Relaxed structures from a DFT study of Ta on Ir's site at the 1/2⟨110⟩ 60° dislocation in Ir (Fm-3m)

They can include metastable forms and reference structures, such as a clean host or a free molecule. Learned potentials proposed many of the starting structures, and made any amorphous part.

The defect in the dipole's cell (Ir629Ta), relaxed in PBEsol with the first 426 atoms held:
630
Lattice="41.2196 0 -0.6772 1.2199 26.5685 0.7014 0 0 8.1259" pbc="T T T"
Ir 22.82 5.698 -0.175
Ir 34.148 7.5 -0.118
Ir 38.822 7.468 -0.115
Ir 29.502 7.641 -0.119
Ir 24.94 7.872 -0.109
Ir 20.484 8.04 -0.073
Ir 35.735 9.694 -0.085
Ir 40.367 9.702 -0.11
Ir 31.114 9.81 -0.072
Ir 26.536 10.019 -0.053
Ir 37.292 11.902 -0.063
Ir 16.011 7.983 0.024
Ir 21.998 10.23 -0.01
Ir 32.693 11.983 -0.032
Ir 28.119 12.183 -0.007
Ir 23.564 12.403 0.025
Ir 17.475 10.246 0.074
Ir 19.005 12.484 0.07
Ir 25.146 14.57 0.064
Ir 15.953 14.682 0.139
Ir 20.551 14.695 0.09
Ir 22.118 16.889 0.12
Ir 12.946 10.178 0.213
Ir 14.444 12.432 0.158
Ir 11.351 14.57 0.23
Ir 23.715 19.074 0.159
Ir 11.497 7.925 0.259
Ir 9.859 12.287 0.304
Ir 8.376 9.992 0.387
Ir 5.27 12.09 0.448
Ir 6.76 14.384 0.36
Ir 3.665 16.476 0.445
Ir 2.274 7.549 0.544
Ir 6.922 7.704 0.468
Ir 3.773 9.811 0.503
Ir 2.172 14.21 0.516
Ir 2.463 0.949 0.604
Ir 3.997 3.19 0.607
Ir 0.762 5.301 0.563
Ir 5.506 5.436 0.586
Ir 0.671 11.952 0.553
Ir 7.292 1.122 0.678
Ir 8.803 3.365 0.669
Ir 10.305 5.602 0.677
Ir 12.145 1.304 0.775
Ir 17.028 1.386 0.948
Ir 13.699 3.519 0.879
Ir 21.9 1.357 1.022
Ir 18.641 3.585 1.041
Ir 23.597 3.489 1.104
Ir 15.245 5.711 1.092
Ir 39.614 5.263 1.228
Ir 25.317 5.599 1.183
Ir 20.22 5.746 1.175
Ir 36.484 7.469 1.239
Ir 41.159 7.496 1.235
Ir 31.819 7.558 1.235
Ir 27.206 7.746 1.238
Ir 18.258 8.008 1.315
Ir 22.705 7.995 1.259
Ir 33.421 9.737 1.276
Ir 38.051 9.682 1.26
Ir 28.818 9.905 1.289
Ir 24.265 10.141 1.319
Ir 34.992 11.925 1.309
Ir 39.591 11.913 1.266
Ir 30.401 12.073 1.334
Ir 41.104 14.159 1.255
Ir 3.972 20.985 1.343
Ir 19.733 10.259 1.379
Ir 25.842 12.299 1.363
Ir 21.284 12.469 1.398
Ir 27.432 14.466 1.405
Ir 22.851 14.649 1.43
Ir 5.482 23.209 1.39
Ir 6.988 25.452 1.382
Ir 13.752 7.978 1.495
Ir 15.216 10.219 1.49
Ir 16.726 12.467 1.462
Ir 13.652 14.636 1.533
Ir 18.251 14.704 1.465
Ir 24.428 16.827 1.468
Ir 15.171 16.891 1.512
Ir 19.802 16.921 1.481
Ir 12.038 19.034 1.535
Ir 16.707 19.131 1.51
Ir 21.382 19.122 1.511
Ir 8.789 21.141 1.481
Ir 13.537 21.285 1.504
Ir 18.272 21.353 1.531
Ir 10.291 23.387 1.456
Ir 15.081 23.522 1.514
Ir 11.82 25.629 1.454
Ir 12.154 12.372 1.579
Ir 9.054 14.484 1.645
Ir 10.546 16.768 1.584
Ir 7.398 18.868 1.626
Ir 23.007 21.306 1.554
Ir 19.867 23.557 1.579
Ir 16.652 25.742 1.564
Ir 21.483 25.749 1.647
Ir 9.222 7.81 1.74
Ir 10.664 10.097 1.656
Ir 7.565 12.187 1.735
Ir 5.95 16.577 1.71
Ir 6.079 9.893 1.807
Ir 4.466 14.286 1.794
Ir 1.602 3.119 1.934
Ir 3.131 5.362 1.928
Ir 4.603 7.618 1.871
Ir 1.461 9.747 1.895
Ir 2.972 12.011 1.86
Ir 4.875 1.031 1.997
Ir 6.399 3.274 1.99
Ir 7.892 5.521 1.958
Ir 9.719 1.218 2.072
Ir 11.224 3.461 2.081
Ir 14.583 1.353 2.225
Ir 19.468 1.397 2.347
Ir 16.165 3.555 2.34
Ir 12.782 5.647 2.277
Ir 21.138 3.581 2.435
Ir 17.706 5.741 2.507
Ir 22.82 5.698 2.534
Ir 34.148 7.5 2.59
Ir 38.822 7.468 2.594
Ir 29.502 7.641 2.589
Ir 24.94 7.872 2.6
Ir 20.484 8.04 2.636
Ir 35.735 9.694 2.624
Ir 40.367 9.702 2.598
Ir 31.114 9.81 2.636
Ir 37.292 11.902 2.645
Ir 16.011 7.983 2.732
Ir 26.536 10.019 2.656
Ir 21.998 10.23 2.698
Ir 32.693 11.983 2.677
Ir 28.119 12.183 2.702
Ir 23.564 12.403 2.733
Ir 4.559 25.355 2.693
Ir 17.475 10.246 2.783
Ir 19.005 12.484 2.778
Ir 25.146 14.57 2.772
Ir 15.953 14.682 2.848
Ir 20.551 14.695 2.799
Ir 17.486 16.921 2.847
Ir 22.118 16.889 2.828
Ir 6.395 21.055 2.807
Ir 11.166 21.22 2.848
Ir 7.888 23.301 2.78
Ir 12.688 23.464 2.837
Ir 9.407 25.544 2.772
Ir 12.946 10.178 2.922
Ir 14.444 12.432 2.867
Ir 11.351 14.57 2.938
Ir 12.857 16.839 2.896
Ir 9.711 18.96 2.923
Ir 14.371 19.093 2.871
Ir 19.045 19.142 2.863
Ir 23.715 19.074 2.867
Ir 15.905 21.333 2.87
Ir 20.639 21.343 2.898
Ir 17.475 23.554 2.904
Ir 14.233 25.7 2.857
Ir 11.497 7.925 2.968
Ir 9.859 12.287 3.013
Ir 8.244 16.68 2.993
Ir 22.258 23.529 2.953
Ir 19.07 25.762 2.969
Ir 8.376 9.992 3.096
Ir 6.76 14.384 3.069
Ir 5.106 18.754 3.079
Ir 6.922 7.704 3.177
Ir 3.773 9.811 3.212
Ir 5.27 12.09 3.156
Ir 2.172 14.21 3.225
Ir 3.665 16.476 3.154
Ir 2.463 0.949 3.312
Ir 3.997 3.19 3.316
Ir 0.762 5.301 3.272
Ir 5.506 5.436 3.295
Ir 2.274 7.549 3.253
Ir 0.671 11.952 3.262
Ir 7.292 1.122 3.386
Ir 8.803 3.365 3.377
Ir 10.305 5.602 3.386
Ir 12.145 1.304 3.484
Ir 13.699 3.519 3.587
Ir 17.028 1.386 3.657
Ir 21.9 1.357 3.731
Ir 18.641 3.585 3.749
Ir 23.597 3.489 3.813
Ir 15.245 5.711 3.801
Ir 39.614 5.263 3.937
Ir 25.317 5.599 3.892
Ir 20.22 5.746 3.883
Ir 36.484 7.469 3.947
Ir 41.159 7.496 3.944
Ir 31.819 7.558 3.943
Ir 27.206 7.746 3.947
Ir 18.258 8.008 4.023
Ir 22.705 7.995 3.968
Ir 33.421 9.737 3.985
Ir 38.051 9.682 3.968
Ir 28.818 9.905 3.998
Ir 24.265 10.141 4.028
Ir 34.992 11.925 4.018
Ir 39.591 11.913 3.974
Ir 30.401 12.073 4.043
Ir 41.104 14.159 3.963
Ir 19.733 10.259 4.088
Ir 25.842 12.299 4.071
Ir 21.284 12.469 4.106
Ir 27.432 14.466 4.114
Ir 22.851 14.649 4.139
Ir 3.972 20.985 4.051
Ir 5.482 23.209 4.098
Ir 6.988 25.452 4.091
Ir 13.752 7.978 4.203
Ir 15.216 10.219 4.199
Ir 16.726 12.467 4.17
Ir 13.652 14.636 4.241
Ir 18.251 14.704 4.174
Ir 24.428 16.827 4.177
Ir 15.171 16.891 4.221
Ir 19.802 16.921 4.19
Ir 12.038 19.034 4.244
Ir 16.707 19.132 4.218
Ir 21.382 19.122 4.219
Ir 8.789 21.141 4.19
Ir 13.537 21.285 4.213
Ir 18.272 21.353 4.239
Ir 10.291 23.387 4.164
Ir 15.081 23.522 4.222
Ir 11.82 25.629 4.163
Ir 12.154 12.372 4.288
Ir 10.546 16.768 4.292
Ir 7.398 18.868 4.335
Ir 23.007 21.306 4.263
Ir 19.867 23.557 4.287
Ir 16.652 25.742 4.273
Ir 9.222 7.81 4.449
Ir 10.664 10.097 4.365
Ir 7.565 12.187 4.444
Ir 9.054 14.484 4.353
Ir 5.95 16.577 4.419
Ir 21.483 25.749 4.355
Ir 6.079 9.893 4.516
Ir 4.466 14.286 4.503
Ir 1.602 3.119 4.642
Ir 3.131 5.362 4.637
Ir 4.603 7.618 4.579
Ir 1.461 9.747 4.604
Ir 2.972 12.011 4.569
Ir 4.875 1.031 4.705
Ir 6.399 3.274 4.699
Ir 7.892 5.521 4.667
Ir 9.719 1.218 4.78
Ir 11.224 3.461 4.79
Ir 14.583 1.353 4.933
Ir 16.165 3.555 5.048
Ir 12.782 5.647 4.985
Ir 19.468 1.397 5.056
Ir 21.138 3.581 5.144
Ir 17.706 5.741 5.216
Ir 22.82 5.698 5.243
Ir 34.148 7.5 5.299
Ir 38.822 7.468 5.302
Ir 29.502 7.641 5.298
Ir 24.94 7.872 5.308
Ir 20.484 8.04 5.344
Ir 35.735 9.694 5.333
Ir 40.367 9.702 5.307
Ir 31.114 9.81 5.345
Ir 16.011 7.983 5.441
Ir 26.536 10.019 5.365
Ir 21.998 10.23 5.407
Ir 37.292 11.902 5.354
Ir 32.693 11.983 5.385
Ir 28.119 12.183 5.411
Ir 23.564 12.403 5.442
Ir 4.559 25.355 5.402
Ir 17.475 10.246 5.492
Ir 19.005 12.484 5.487
Ir 25.146 14.57 5.481
Ir 20.551 14.695 5.508
Ir 22.118 16.889 5.537
Ir 6.395 21.055 5.516
Ir 7.888 23.301 5.489
Ir 12.688 23.464 5.546
Ir 9.407 25.544 5.481
Ir 12.946 10.178 5.63
Ir 14.444 12.432 5.576
Ir 11.351 14.57 5.647
Ir 15.953 14.682 5.556
Ir 12.857 16.839 5.605
Ir 17.486 16.921 5.556
Ir 9.711 18.96 5.631
Ir 14.371 19.093 5.58
Ir 19.045 19.142 5.572
Ir 23.715 19.074 5.576
Ir 11.166 21.22 5.557
Ir 15.905 21.333 5.579
Ir 20.639 21.343 5.607
Ir 17.475 23.554 5.613
Ir 14.233 25.7 5.565
Ir 11.497 7.925 5.676
Ir 9.859 12.287 5.722
Ir 8.244 16.68 5.702
Ir 22.258 23.529 5.662
Ir 19.07 25.762 5.678
Ir 8.376 9.992 5.804
Ir 6.76 14.384 5.778
Ir 5.106 18.754 5.788
Ir 6.922 7.704 5.885
Ir 3.773 9.811 5.921
Ir 5.27 12.09 5.865
Ir 2.172 14.21 5.933
Ir 3.665 16.476 5.862
Ir 2.463 0.949 6.021
Ir 3.997 3.19 6.024
Ir 0.762 5.301 5.981
Ir 5.506 5.436 6.003
Ir 2.274 7.549 5.961
Ir 0.671 11.952 5.971
Ir 7.292 1.122 6.095
Ir 8.803 3.365 6.086
Ir 10.305 5.602 6.094
Ir 12.145 1.304 6.192
Ir 13.699 3.519 6.296
Ir 17.028 1.386 6.366
Ir 21.9 1.357 6.439
Ir 23.597 3.489 6.521
Ir 18.641 3.585 6.458
Ir 15.245 5.711 6.509
Ir 39.614 5.263 6.645
Ir 25.317 5.599 6.6
Ir 20.22 5.746 6.592
Ir 36.484 7.469 6.656
Ir 41.159 7.496 6.652
Ir 31.819 7.558 6.652
Ir 27.206 7.746 6.655
Ir 18.258 8.008 6.732
Ir 22.705 7.995 6.677
Ir 33.421 9.737 6.694
Ir 38.051 9.682 6.677
Ir 28.818 9.905 6.707
Ir 24.265 10.141 6.737
Ir 34.992 11.925 6.726
Ir 39.591 11.913 6.683
Ir 41.104 14.159 6.672
Ir 19.733 10.259 6.796
Ir 30.401 12.073 6.752
Ir 25.842 12.299 6.78
Ir 21.284 12.469 6.815
Ir 27.432 14.466 6.823
Ir 22.851 14.649 6.848
Ir 3.972 20.985 6.76
Ir 5.482 23.209 6.807
Ir 6.988 25.452 6.799
Ir 13.752 7.978 6.912
Ir 15.216 10.219 6.908
Ir 16.726 12.467 6.879
Ir 18.251 14.704 6.882
Ir 24.428 16.827 6.886
Ir 15.171 16.891 6.929
Ir 19.802 16.921 6.899
Ir 16.707 19.132 6.927
Ir 21.382 19.122 6.928
Ir 8.789 21.141 6.899
Ir 13.537 21.285 6.922
Ir 18.272 21.353 6.948
Ir 10.291 23.387 6.873
Ir 15.081 23.522 6.931
Ir 11.82 25.629 6.871
Ir 12.154 12.372 6.997
Ir 13.652 14.636 6.95
Ir 10.546 16.768 7.001
Ir 7.398 18.868 7.043
Ir 12.038 19.034 6.952
Ir 23.007 21.306 6.971
Ir 19.867 23.557 6.996
Ir 16.652 25.742 6.982
Ir 10.664 10.097 7.074
Ir 9.054 14.484 7.062
Ir 5.95 16.577 7.128
Ir 21.483 25.749 7.064
Ir 9.222 7.81 7.158
Ir 6.079 9.893 7.224
Ir 7.565 12.187 7.153
Ir 4.466 14.286 7.211
Ir 3.131 5.362 7.346
Ir 4.603 7.618 7.288
Ir 1.461 9.747 7.313
Ir 2.972 12.011 7.277
Ir 4.875 1.031 7.414
Ir 1.602 3.119 7.351
Ir 6.399 3.274 7.407
Ir 7.892 5.521 7.376
Ir 9.719 1.218 7.489
Ir 11.224 3.461 7.498
Ir 14.583 1.353 7.642
Ir 12.782 5.647 7.694
Ir 19.468 1.397 7.765
Ir 16.165 3.555 7.757
Ir 21.138 3.581 7.852
Ir 17.706 5.741 7.925
Ir 4.559 25.355 8.11
Ir 6.395 21.055 8.225
Ir 7.888 23.301 8.198
Ir 9.407 25.544 8.19
Ir 12.857 16.839 8.313
Ir 17.486 16.921 8.265
Ir 9.711 18.96 8.34
Ir 14.371 19.093 8.289
Ir 19.045 19.142 8.28
Ir 11.166 21.22 8.266
Ir 15.905 21.333 8.287
Ir 20.639 21.343 8.316
Ir 12.688 23.464 8.254
Ir 17.475 23.554 8.321
Ir 14.233 25.7 8.274
Ir 8.244 16.68 8.411
Ir 22.258 23.529 8.371
Ir 19.07 25.762 8.387
Ir 5.106 18.754 8.497
Ir 34.021 0.873 -0.259
Ir 29.195 1.037 -0.291
Ir 24.335 1.261 -0.314
Ir 38.856 0.858 -0.184
Ir 35.644 3.059 -0.189
Ir 30.854 3.173 -0.223
Ir 26.028 3.374 -0.239
Ir 32.511 5.323 -0.162
Ir 27.738 5.492 -0.171
Ir 40.431 3.071 -0.13
Ir 37.248 5.256 -0.141
Ir 38.823 14.133 -0.053
Ir 40.338 16.378 -0.075
Ir 41.802 18.624 -0.058
Ir 34.264 14.155 0.002
Ir 29.709 14.348 0.037
Ir 35.819 16.353 0.026
Ir 31.284 16.506 0.081
Ir 26.725 16.739 0.108
Ir 32.854 18.643 0.138
Ir 37.3 18.593 0.097
Ir 28.335 18.9 0.158
Ir 35.322 20.848 0.216
Ir 30.181 21.047 0.21
Ir 25.383 21.24 0.206
Ir 40.251 20.887 0.279
Ir 36.848 23.028 0.339
Ir 31.915 23.153 0.281
Ir 27.054 23.379 0.268
Ir 28.738 25.495 0.337
Ir 23.893 25.694 0.313
Ir 38.472 25.216 0.433
Ir 33.596 25.287 0.368
Ir 41.799 23.076 0.473
Ir 36.433 0.844 1.122
Ir 31.601 0.958 1.09
Ir 26.766 1.15 1.052
Ir 33.254 3.099 1.145
Ir 28.446 3.265 1.123
Ir 38.035 3.049 1.19
Ir 34.88 5.275 1.201
Ir 30.131 5.396 1.189
Ir 36.545 14.125 1.334
Ir 38.079 16.358 1.335
Ir 2.137 25.282 1.273
Ir 31.985 14.236 1.375
Ir 33.551 16.393 1.414
Ir 39.544 18.62 1.397
Ir 29.011 16.631 1.451
Ir 35.073 18.554 1.481
Ir 30.614 18.784 1.505
Ir 26.034 19 1.514
Ir 32.64 20.935 1.569
Ir 37.798 20.875 1.593
Ir 27.771 21.149 1.563
Ir 34.35 23.038 1.625
Ir 29.442 23.275 1.642
Ir 24.653 23.468 1.614
Ir 36.03 25.213 1.746
Ir 31.166 25.38 1.706
Ir 26.308 25.605 1.682
Ir 39.368 23.046 1.759
Ir 0.054 0.891 1.907
Ir 1.384 16.409 1.886
Ir 2.838 18.652 1.851
Ir 40.921 25.248 1.851
Ir 34.018 0.869 2.45
Ir 29.186 1.039 2.418
Ir 24.336 1.261 2.395
Ir 1.496 20.934 2.435
Ir 38.854 0.857 2.522
Ir 35.643 3.057 2.518
Ir 30.857 3.166 2.487
Ir 26.027 3.374 2.47
Ir 32.51 5.325 2.547
Ir 27.736 5.492 2.538
Ir 40.43 3.071 2.579
Ir 37.247 5.254 2.568
Ir 40.337 16.378 2.633
Ir 41.803 18.623 2.65
Ir 38.823 14.133 2.655
Ir 34.264 14.154 2.712
Ir 29.708 14.348 2.744
Ir 35.819 16.349 2.736
Ir 3.049 23.118 2.667
Ir 31.284 16.507 2.79
Ir 26.725 16.739 2.816
Ir 37.299 18.595 2.801
Ir 32.853 18.647 2.85
Ir 28.336 18.899 2.865
Ir 35.238 20.87 2.927
Ir 30.179 21.05 2.919
Ir 25.379 21.239 2.915
Ir 40.261 20.878 2.987
Ir 36.851 23.017 3.046
Ir 31.898 23.155 2.995
Ir 27.054 23.379 2.979
Ir 28.73 25.501 3.047
Ir 23.892 25.696 3.022
Ir 38.467 25.211 3.14
Ir 33.6 25.263 3.074
Ir 41.8 23.076 3.182
Ir 36.433 0.845 3.833
Ir 31.6 0.957 3.779
Ir 26.766 1.15 3.763
Ir 28.446 3.265 3.833
Ir 38.035 3.049 3.898
Ir 33.254 3.099 3.854
Ir 34.88 5.275 3.91
Ir 30.131 5.397 3.893
Ir 36.545 14.124 4.043
Ir 38.079 16.357 4.046
Ir 2.139 25.283 3.982
Ir 31.984 14.236 4.084
Ir 33.551 16.394 4.121
Ir 39.544 18.616 4.105
Ir 29.011 16.631 4.159
Ir 35.075 18.554 4.174
Ir 30.613 18.785 4.216
Ir 26.033 19 4.222
Ir 32.653 20.938 4.273
Ir 37.802 20.872 4.298
Ir 27.769 21.148 4.273
Ir 29.444 23.272 4.332
Ir 24.654 23.467 4.32
Ir 34.361 23.04 4.406
Ir 39.375 23.046 4.447
Ir 31.165 25.379 4.409
Ir 26.308 25.605 4.392
Ir 36.031 25.215 4.453
Ir 0.054 0.891 4.615
Ir 1.384 16.41 4.595
Ir 2.838 18.652 4.56
Ir 40.923 25.249 4.561
Ir 29.195 1.037 5.127
Ir 24.336 1.26 5.104
Ir 1.494 20.935 5.145
Ir 34.022 0.874 5.159
Ir 38.857 0.859 5.229
Ir 35.643 3.059 5.225
Ir 30.853 3.172 5.198
Ir 26.028 3.374 5.178
Ir 27.738 5.492 5.247
Ir 40.431 3.071 5.287
Ir 32.51 5.323 5.255
Ir 37.248 5.256 5.277
Ir 40.338 16.378 5.342
Ir 38.823 14.133 5.363
Ir 34.264 14.155 5.421
Ir 35.819 16.351 5.446
Ir 41.802 18.625 5.36
Ir 3.05 23.118 5.374
Ir 29.708 14.349 5.453
Ir 31.284 16.507 5.497
Ir 26.725 16.739 5.525
Ir 37.302 18.593 5.507
Ir 32.854 18.646 5.559
Ir 28.335 18.899 5.573
Ir 35.326 20.849 5.621
Ir 30.183 21.048 5.629
Ir 25.382 21.239 5.624
Ir 40.256 20.883 5.697
Ir 31.903 23.153 5.703
Ir 27.052 23.379 5.689
Ir 23.893 25.694 5.731
Ir 36.851 23.028 5.763
Ir 38.477 25.219 5.848
Ir 33.597 25.28 5.792
Ir 28.737 25.494 5.756
Ir 41.792 23.076 5.894
Ir 31.613 0.941 6.494
Ir 36.454 0.866 6.543
Ir 26.766 1.149 6.47
Ir 28.448 3.264 6.541
Ir 38.035 3.049 6.606
Ir 33.252 3.095 6.562
Ir 34.88 5.274 6.618
Ir 30.131 5.398 6.604
Ir 2.134 25.281 6.691
Ir 36.545 14.124 6.752
Ir 31.984 14.237 6.792
Ir 33.553 16.401 6.83
Ir 38.079 16.354 6.753
Ir 39.543 18.618 6.815
Ir 29.009 16.626 6.868
Ir 35.076 18.575 6.892
Ir 30.603 18.766 6.921
Ir 26.035 19 6.931
Ir 32.633 20.927 6.982
Ir 37.791 20.863 7.004
Ir 27.775 21.152 6.981
Ir 29.479 23.272 7.049
Ir 24.651 23.467 7.031
Ta 34.366 23 7.077
Ir 31.168 25.38 7.121
Ir 26.31 25.604 7.1
Ir 39.32 23.046 7.164
Ir 36.033 25.223 7.165
Ir 0.051 0.889 7.324
Ir 1.384 16.409 7.303
Ir 2.838 18.652 7.268
Ir 40.908 25.242 7.269
Ir 1.485 20.936 7.851
Ir 3.05 23.118 8.083
